Relaxed crystal structures

FePt (P4/mmm), relaxed in PBE:
{"group": "P4/mmm", "cell": {"a": 2.729, "c": 3.765}, "sites": [["Fe", "1a", 0, 0, 0], ["Pt", "1d", 0.5, 0.5, 0.5]]}

TaVFe6 (P4/mmm), relaxed in r2SCAN:
{"group": "P4/mmm", "cell": {"a": 4.137, "c": 5.857}, "sites": [["V", "1a", 0, 0, 0], ["Ta", "1d", 0.5, 0.5, 0.5], ["Fe", "1b", 0, 0, 0.5], ["Fe", "1c", 0.5, 0.5, 0], ["Fe", "4i", 0, 0.5, 0.2414]]}
